Relaxed structures from a DFT study of one Cr atom on free-standing pristine monolayer 1H-MoS2

They can include metastable forms and reference structures, such as a clean host or a free molecule. Learned potentials proposed many of the starting structures, and made any amorphous part.

A slab (CrMo27S54, net moment 4 μB), relaxed in r2SCAN+rVV10:
82
Lattice="14.2758 8.2421 0 -14.2758 8.2421 0 0 0 17" pbc="T T F"
S -1.581 0.919 6.197
S 1.579 0.919 6.197
S -6.346 3.665 6.159
S -3.176 3.664 6.169
S -0.001 3.656 6.197
S 3.173 3.665 6.17
S 6.344 3.666 6.159
S -7.938 6.414 6.158
S -4.762 6.41 6.159
S -1.59 6.404 6.165
S 1.588 6.404 6.165
S 4.76 6.41 6.159
S 7.936 6.414 6.159
S -9.524 9.164 6.165
S -6.348 9.159 6.155
S -3.174 9.156 6.155
S -0.001 9.151 6.158
S 3.171 9.156 6.155
S 6.345 9.159 6.155
S 9.521 9.163 6.166
S -4.759 11.906 6.155
S -1.586 11.903 6.159
S 1.584 11.903 6.159
S 4.757 11.906 6.155
S -0.001 14.649 6.17
S -3.166 14.654 6.166
S 3.164 14.654 6.165
Mo -3.186 1.846 7.732
Mo 3.184 1.846 7.731
Mo -7.935 4.58 7.712
Mo -4.765 4.582 7.72
Mo -1.606 4.583 7.731
Mo 1.603 4.583 7.731
Mo 4.762 4.582 7.721
Mo 7.933 4.58 7.713
Mo -9.52 7.328 7.72
Mo -6.349 7.329 7.712
Mo -3.176 7.33 7.715
Mo -0.001 7.324 7.72
Mo 3.174 7.329 7.715
Mo 6.347 7.329 7.713
Mo 9.518 7.327 7.721
Mo -7.928 10.075 7.715
Mo -4.76 10.074 7.711
Mo -1.588 10.07 7.712
Mo 1.586 10.069 7.713
Mo 4.758 10.073 7.711
Mo 7.926 10.074 7.716
Mo -3.175 12.817 7.715
Mo -0.001 12.814 7.72
Mo 3.173 12.817 7.715
Mo -1.581 15.55 7.732
Mo 1.58 15.55 7.731
Mo -0.001 1.832 7.752
S -3.193 3.675 9.29
S -0.001 3.709 9.33
S 3.19 3.675 9.29
S -7.931 6.41 9.27
S -4.766 6.418 9.272
S -1.594 6.424 9.278
S 1.591 6.424 9.278
S 4.763 6.418 9.272
S 7.929 6.41 9.271
S -12.652 9.135 9.33
S 12.65 9.135 9.33
S -9.504 9.157 9.278
S -6.343 9.159 9.269
S -3.176 9.16 9.269
S -0.001 9.158 9.27
S 3.174 9.16 9.269
S 6.341 9.159 9.27
S 9.502 9.157 9.279
S -7.923 11.907 9.272
S -4.761 11.902 9.269
S -1.591 11.896 9.272
S 1.589 11.896 9.272
S 4.759 11.902 9.269
S 7.921 11.907 9.272
S -3.181 14.64 9.279
S -0.001 14.629 9.29
S 3.179 14.64 9.278
Cr -0.001 1.833 10.845

A slab (CrMo27S54, net moment 4 μB), relaxed in r2SCAN+rVV10:
82
Lattice="14.2758 8.2421 0 -14.2758 8.2421 0 0 0 17" pbc="T T F"
S -1.579 0.911 6.147
S 1.577 0.911 6.147
S -0.001 3.644 6.132
S -6.352 3.667 6.101
S -3.176 3.664 6.107
S 3.174 3.664 6.107
S 6.35 3.667 6.101
S -11.121 6.42 6.132
S -7.942 6.415 6.107
S -4.763 6.412 6.099
S -1.587 6.399 6.107
S 1.585 6.399 6.107
S 4.761 6.412 6.099
S 7.94 6.415 6.107
S 11.119 6.42 6.132
S -9.516 9.16 6.107
S -6.343 9.16 6.099
S -3.173 9.154 6.099
S -0.001 9.15 6.101
S 3.171 9.154 6.099
S 6.341 9.16 6.099
S 9.514 9.16 6.107
S -4.751 11.911 6.107
S -1.587 11.902 6.107
S 1.585 11.903 6.107
S 4.748 11.911 6.107
S -0.001 14.662 6.147
Mo -3.19 1.841 7.661
Mo -0.001 1.831 7.712
Mo 3.188 1.841 7.66
Mo -7.937 4.581 7.66
Mo -4.766 4.584 7.658
Mo -1.592 4.576 7.673
Mo 1.59 4.576 7.673
Mo 4.764 4.584 7.658
Mo 7.934 4.581 7.66
Mo -12.691 7.326 7.712
Mo -9.519 7.332 7.673
Mo -6.347 7.329 7.657
Mo -3.175 7.324 7.657
Mo -0.001 7.321 7.66
Mo 3.173 7.324 7.657
Mo 6.345 7.329 7.657
Mo 9.516 7.332 7.673
Mo 12.689 7.326 7.712
Mo -7.924 10.077 7.658
Mo -4.757 10.073 7.657
Mo -1.589 10.065 7.658
Mo 1.586 10.065 7.658
Mo 4.755 10.073 7.657
Mo 7.922 10.077 7.658
Mo -3.169 12.818 7.673
Mo -0.001 12.802 7.66
Mo 3.166 12.818 7.673
S -6.352 3.667 9.214
S -3.19 3.674 9.224
S -0.001 3.683 9.245
S 3.188 3.674 9.224
S 6.35 3.667 9.214
S -11.088 6.401 9.246
S -7.928 6.412 9.219
S -4.763 6.414 9.214
S -1.591 6.414 9.219
S 1.588 6.413 9.219
S 4.761 6.414 9.214
S 7.925 6.412 9.219
S 11.085 6.401 9.246
S -9.501 9.167 9.224
S -6.341 9.159 9.214
S -3.175 9.153 9.214
S -0.001 9.151 9.214
S 3.173 9.153 9.214
S 6.339 9.159 9.214
S 9.499 9.167 9.224
S -4.761 11.901 9.219
S -1.588 11.886 9.224
S 1.586 11.886 9.224
S 4.758 11.901 9.219
S -1.611 0.929 9.287
S 1.609 0.929 9.287
S -0.001 14.625 9.287
Cr -0.001 0 10.901

A slab (CrMo27S54, net moment 4 μB), relaxed in r2SCAN+rVV10:
82
Lattice="14.2758 8.2421 0 -14.2758 8.2421 0 0 0 17" pbc="T T F"
S 1.573 0.909 6.194
S 3.152 3.644 6.195
S -3.194 3.654 6.157
S -0.023 3.653 6.167
S 6.327 3.653 6.167
S -7.958 6.401 6.164
S -4.784 6.402 6.156
S -1.609 6.399 6.157
S 1.564 6.393 6.164
S 4.74 6.393 6.164
S 7.913 6.399 6.157
S 11.088 6.402 6.156
S -3.194 9.148 6.153
S -0.021 9.145 6.153
S 3.152 9.141 6.156
S 6.324 9.145 6.153
S 9.498 9.148 6.153
S -9.545 9.151 6.195
S -6.37 9.152 6.164
S 12.674 9.152 6.164
S -4.778 11.896 6.157
S -1.605 11.895 6.153
S 1.567 11.892 6.157
S 4.737 11.892 6.157
S 7.909 11.895 6.153
S -0.013 14.643 6.164
S 3.152 14.639 6.167
Mo -0.033 1.834 7.729
Mo -4.782 4.569 7.711
Mo -1.612 4.571 7.718
Mo 1.548 4.572 7.729
Mo 4.756 4.572 7.729
Mo 7.916 4.571 7.718
Mo -9.543 7.297 7.729
Mo -6.366 7.316 7.718
Mo -3.196 7.317 7.711
Mo -0.023 7.318 7.713
Mo 3.152 7.314 7.718
Mo 6.327 7.318 7.713
Mo 9.499 7.318 7.711
Mo 12.67 7.316 7.718
Mo -7.939 10.076 7.729
Mo -4.775 10.063 7.713
Mo -1.607 10.063 7.709
Mo 1.565 10.059 7.711
Mo 4.739 10.059 7.711
Mo 7.911 10.063 7.709
Mo 11.079 10.063 7.713
Mo -3.189 12.811 7.711
Mo -0.022 12.806 7.713
Mo 3.152 12.803 7.718
Mo 6.326 12.806 7.713
Mo 1.571 15.54 7.729
Mo 3.152 1.82 7.751
S 1.527 0.882 9.329
S -3.202 3.654 9.27
S -0.04 3.663 9.288
S 3.152 3.696 9.329
S 6.344 3.663 9.289
S -7.943 6.387 9.276
S -4.778 6.399 9.269
S -1.612 6.406 9.27
S 1.56 6.412 9.277
S 4.744 6.412 9.277
S 7.916 6.406 9.27
S 11.082 6.399 9.269
S -9.499 9.124 9.329
S -6.351 9.146 9.277
S -3.19 9.148 9.268
S -0.023 9.149 9.268
S 3.152 9.148 9.269
S 6.327 9.149 9.268
S 9.494 9.148 9.268
S 12.655 9.146 9.276
S -4.77 11.896 9.27
S -1.607 11.891 9.268
S 1.563 11.886 9.27
S 4.741 11.886 9.27
S 7.911 11.891 9.268
S -0.028 14.63 9.276
S 3.152 14.619 9.288
Cr 3.152 1.82 10.847

A slab (CrMo27S54, net moment 4 μB), relaxed in r2SCAN+rVV10:
82
Lattice="14.2758 8.2421 0 -14.2758 8.2421 0 0 0 17" pbc="T T F"
S -1.587 0.926 6.15
S 1.568 0.925 6.134
S -6.348 3.665 6.109
S -3.165 3.658 6.15
S -0.01 3.658 6.15
S 3.173 3.664 6.108
S 6.346 3.665 6.099
S -11.114 6.417 6.108
S -7.939 6.414 6.103
S -4.762 6.411 6.109
S -1.587 6.391 6.134
S 1.588 6.411 6.108
S 4.764 6.414 6.102
S 7.939 6.417 6.108
S -3.173 9.146 6.108
S -0.002 9.147 6.107
S -9.528 9.163 6.108
S -6.349 9.159 6.1
S 3.175 9.159 6.099
S 6.354 9.163 6.108
S 9.533 9.168 6.134
S -4.759 11.902 6.099
S -1.587 11.898 6.102
S 1.585 11.902 6.099
S 4.755 11.907 6.099
S -3.173 14.65 6.108
S -0.002 14.65 6.108
Mo -3.174 1.832 7.715
Mo -0.001 1.832 7.715
Mo 3.171 1.837 7.674
Mo -4.777 4.588 7.662
Mo -1.587 4.579 7.715
Mo 1.602 4.588 7.662
Mo 4.766 4.582 7.659
Mo -9.523 7.329 7.661
Mo -6.353 7.332 7.659
Mo -3.178 7.323 7.674
Mo 0.004 7.323 7.674
Mo 3.178 7.332 7.659
Mo 6.348 7.329 7.661
Mo 9.521 7.324 7.674
Mo -7.933 10.076 7.658
Mo -4.761 10.072 7.658
Mo -1.587 10.068 7.661
Mo 1.587 10.072 7.657
Mo 4.758 10.076 7.658
Mo 7.93 10.079 7.674
Mo -6.343 12.82 7.658
Mo -3.175 12.813 7.659
Mo 0 12.813 7.659
Mo 3.169 12.82 7.658
Mo 6.335 12.824 7.659
Mo -1.587 15.549 7.662
Mo 1.58 15.566 7.674
S 3.189 3.672 9.226
S -7.938 6.414 9.215
S -4.776 6.421 9.226
S -1.587 6.431 9.248
S 1.602 6.421 9.225
S 4.764 6.414 9.215
S 7.929 6.406 9.22
S -12.673 9.148 9.247
S 9.498 9.147 9.248
S -9.514 9.159 9.22
S -6.349 9.162 9.215
S -3.177 9.161 9.22
S 0.002 9.161 9.219
S 3.174 9.162 9.215
S 6.339 9.159 9.22
S -7.927 11.906 9.215
S -4.762 11.9 9.215
S -1.587 11.898 9.215
S 1.587 11.9 9.215
S 4.752 11.906 9.215
S 7.912 11.914 9.226
S -3.175 14.633 9.226
S 0 14.633 9.226
S 3.172 14.648 9.22
S -3.199 3.677 9.29
S 0.024 3.677 9.29
S 12.689 9.13 9.29
Cr -1.588 2.748 10.901

A slab (CrMo27S54), relaxed in r2SCAN+rVV10:
82
Lattice="14.2758 8.2421 0 -14.2758 8.2421 0 0 0 17" pbc="T T F"
S -1.587 0.928 5.926
S -3.179 3.699 5.92
S 0.005 3.7 5.92
S -12.658 9.145 5.906
S 9.484 9.145 5.906
S -6.346 3.68 5.964
S 3.172 3.68 5.964
S 6.35 3.672 5.975
S -11.107 6.412 5.968
S -7.927 6.421 5.973
S -4.761 6.416 5.981
S -1.587 6.422 5.98
S 1.587 6.416 5.981
S 4.753 6.421 5.973
S 7.932 6.412 5.968
S 11.148 6.44 5.985
S -9.502 9.163 5.962
S -6.335 9.168 5.984
S -3.17 9.169 5.992
S -0.005 9.169 5.992
S 3.16 9.169 5.984
S 6.327 9.163 5.962
S -4.745 11.922 5.988
S -1.587 11.921 5.995
S 1.57 11.922 5.988
S 4.751 11.914 5.975
S -0.047 14.683 5.985
Mo 0.023 1.839 7.414
Mo 11.078 10.08 7.415
Mo 3.172 1.835 7.501
Mo -7.933 4.587 7.527
Mo -4.756 4.573 7.523
Mo -1.587 4.565 7.504
Mo 1.582 4.573 7.523
Mo 4.759 4.587 7.527
Mo 7.934 4.591 7.534
Mo -12.704 7.344 7.509
Mo -9.519 7.336 7.523
Mo -6.344 7.333 7.538
Mo -3.174 7.328 7.541
Mo -0.001 7.328 7.541
Mo 3.17 7.333 7.538
Mo 6.345 7.336 7.523
Mo 9.529 7.344 7.509
Mo -7.93 10.082 7.532
Mo -4.755 10.088 7.545
Mo 1.58 10.088 7.545
Mo 4.755 10.082 7.531
Mo 7.929 10.077 7.501
Mo -3.163 12.847 7.547
Mo -0.011 12.848 7.547
Mo 3.167 12.833 7.534
Mo 12.688 7.418 7.552
Mo -1.587 10.086 7.551
S 1.544 0.932 9.036
S 9.557 9.173 9.036
S -3.14 3.595 9.084
S -0.034 3.597 9.085
S 3.173 3.657 9.071
S 6.344 3.673 9.086
S -11.117 6.431 9.076
S -7.939 6.418 9.086
S -4.76 6.401 9.088
S -1.587 6.39 9.081
S 1.585 6.402 9.089
S 4.764 6.418 9.086
S 7.943 6.431 9.076
S 11.113 6.473 9.085
S -9.531 9.167 9.077
S -6.347 9.167 9.094
S -3.174 9.161 9.102
S -0.001 9.161 9.102
S 3.173 9.168 9.094
S 6.356 9.167 9.077
S -4.757 11.928 9.098
S -1.587 11.925 9.108
S 1.582 11.928 9.098
S 4.757 11.915 9.086
S 7.929 11.899 9.071
S -0.012 14.716 9.085
Cr -1.583 1.76 9.636
S 12.683 8.57 11.094

A slab (CrMo27S54), relaxed in r2SCAN+rVV10:
82
Lattice="14.2758 8.2421 0 -14.2758 8.2421 0 0 0 17" pbc="T T F"
S -1.587 6.639 6.847
S -12.493 9.044 6.848
S 9.319 9.044 6.849
S 3.175 3.648 6.946
S -7.901 6.393 6.943
S -4.749 6.421 6.946
S 1.575 6.421 6.945
S 4.726 6.393 6.943
S 7.869 6.362 6.937
S 11.088 6.415 6.946
S -9.445 9.13 6.937
S 6.271 9.13 6.937
S -6.321 9.158 6.938
S -3.185 9.235 6.936
S 0.011 9.235 6.936
S 3.147 9.158 6.938
S -7.944 11.884 6.938
S -4.772 11.927 6.938
S -1.587 11.942 6.943
S 1.598 11.927 6.938
S 4.769 11.884 6.938
S 7.926 11.89 6.946
S 3.232 14.604 6.937
S 0.013 14.657 6.946
S -1.587 0.947 6.998
S -3.146 3.649 6.998
S -0.028 3.648 6.998
Mo 0.388 1.607 8.5
Cr -1.588 2.748 8.5
Mo -4.784 4.593 8.5
Mo 1.609 4.593 8.5
Mo 4.75 4.557 8.5
Mo -1.587 5.029 8.499
Mo -9.474 7.301 8.5
Mo -6.324 7.331 8.5
Mo 3.149 7.331 8.5
Mo 6.3 7.301 8.5
Mo 9.436 7.272 8.501
Mo -3.181 7.423 8.5
Mo 0.006 7.423 8.5
Mo 10.713 9.849 8.501
Mo -11.017 10.031 8.5
Mo 7.842 10.031 8.501
Mo -7.897 10.058 8.5
Mo -4.764 10.111 8.5
Mo -1.587 10.124 8.5
Mo 1.589 10.112 8.5
Mo 4.723 10.058 8.5
Mo -6.377 12.799 8.5
Mo -3.188 12.838 8.5
Mo 0.014 12.838 8.5
Mo 3.202 12.799 8.5
Mo 6.351 12.8 8.5
Mo -1.588 15.541 8.501
Mo 1.666 15.514 8.5
S -1.588 0.947 10.002
S -3.147 3.647 10.002
S -0.028 3.647 10.001
S 3.175 3.648 10.054
S -7.901 6.393 10.057
S -4.749 6.421 10.054
S 1.574 6.421 10.054
S 4.726 6.393 10.057
S 7.869 6.361 10.064
S 11.088 6.415 10.055
S -9.445 9.13 10.064
S 6.271 9.13 10.064
S -6.321 9.158 10.062
S -3.185 9.235 10.063
S 0.011 9.235 10.063
S 3.146 9.158 10.062
S -7.944 11.884 10.062
S -4.772 11.927 10.062
S -1.587 11.941 10.057
S 1.598 11.927 10.062
S 4.769 11.884 10.062
S 7.926 11.891 10.055
S 3.232 14.604 10.064
S 0.014 14.657 10.055
S -1.587 6.638 10.151
S -12.493 9.044 10.152
S 9.318 9.044 10.153

A slab (CrMo27S54), relaxed in r2SCAN+rVV10:
82
Lattice="14.2758 8.2421 0 -14.2758 8.2421 0 0 0 17" pbc="T T F"
Cr 12.697 7.333 6.153
S 1.614 0.932 7.711
S -1.577 0.966 7.671
S -6.342 3.675 7.73
S -3.17 3.681 7.724
S 0.015 3.682 7.723
S 3.186 3.676 7.73
S 6.352 3.668 7.731
S -11.081 6.415 7.723
S -7.92 6.417 7.732
S -4.753 6.418 7.732
S -1.578 6.417 7.731
S 1.597 6.418 7.732
S 4.764 6.417 7.732
S 7.925 6.415 7.723
S 11.073 6.393 7.671
S -9.5 9.165 7.73
S -6.338 9.16 7.732
S -3.167 9.155 7.73
S 0.011 9.155 7.73
S 3.182 9.16 7.732
S 6.344 9.165 7.73
S 9.506 9.174 7.711
S -4.759 11.898 7.723
S -1.578 11.888 7.711
S 1.602 11.899 7.723
S 4.768 11.91 7.731
S 0.047 14.636 7.671
Mo 12.697 7.332 9.248
Mo -3.182 1.841 9.271
Mo 0.027 1.841 9.271
Mo 3.186 1.84 9.282
Mo -7.925 4.587 9.289
Mo -4.753 4.587 9.287
Mo -1.578 4.583 9.282
Mo 1.597 4.588 9.287
Mo 4.769 4.587 9.289
Mo 7.94 4.585 9.282
Mo -12.669 7.346 9.271
Mo -9.505 7.332 9.286
Mo -6.337 7.331 9.291
Mo -3.165 7.328 9.289
Mo 0.009 7.328 9.289
Mo 3.181 7.332 9.291
Mo 6.349 7.333 9.287
Mo 9.513 7.345 9.271
Mo -7.92 10.08 9.289
Mo -4.752 10.075 9.287
Mo -1.578 10.073 9.282
Mo 1.596 10.075 9.287
Mo 4.764 10.08 9.289
Mo 7.934 10.082 9.282
Mo -3.159 12.808 9.271
Mo 0.002 12.809 9.271
Mo 3.179 12.827 9.281
S -1.577 0.913 10.805
S 1.597 0.922 10.833
S -6.339 3.668 10.843
S -3.166 3.662 10.836
S 0.011 3.662 10.836
S 3.183 3.668 10.843
S 6.358 3.671 10.844
S -11.1 6.421 10.836
S -7.924 6.417 10.847
S -4.751 6.414 10.847
S -1.578 6.41 10.844
S 1.595 6.414 10.847
S 4.768 6.417 10.847
S 7.944 6.421 10.836
S 11.118 6.419 10.805
S -9.508 9.165 10.843
S -6.335 9.164 10.847
S -3.163 9.161 10.843
S 0.007 9.162 10.843
S 3.179 9.164 10.847
S 6.352 9.165 10.843
S 9.523 9.164 10.833
S -4.744 11.912 10.836
S -1.578 11.908 10.833
S 1.588 11.912 10.836
S 4.761 11.914 10.844
S 0.001 14.662 10.805
